Relaxed crystal structures

V4W3 (I4/mmm), relaxed in r2SCAN:
{"group": "I4/mmm", "cell": {"a": 3.074, "c": 21.266}, "sites": [["V", "4e", 0, 0, 0.1408], ["V", "4e", 0, 0, 0.429], ["W", "2a", 0, 0, 0], ["W", "4e", 0, 0, 0.2878]]}

MgV4Ru5 (P4/mmm), relaxed in r2SCAN:
{"group": "P4/mmm", "cell": {"a": 2.994, "c": 15.288}, "sites": [["Mg", "1a", 0, 0, 0], ["V", "2g", 0, 0, 0.2006], ["V", "2g", 0, 0, 0.4011], ["Ru", "1d", 0.5, 0.5, 0.5], ["Ru", "2h", 0.5, 0.5, 0.1159], ["Ru", "2h", 0.5, 0.5, 0.3067]]}
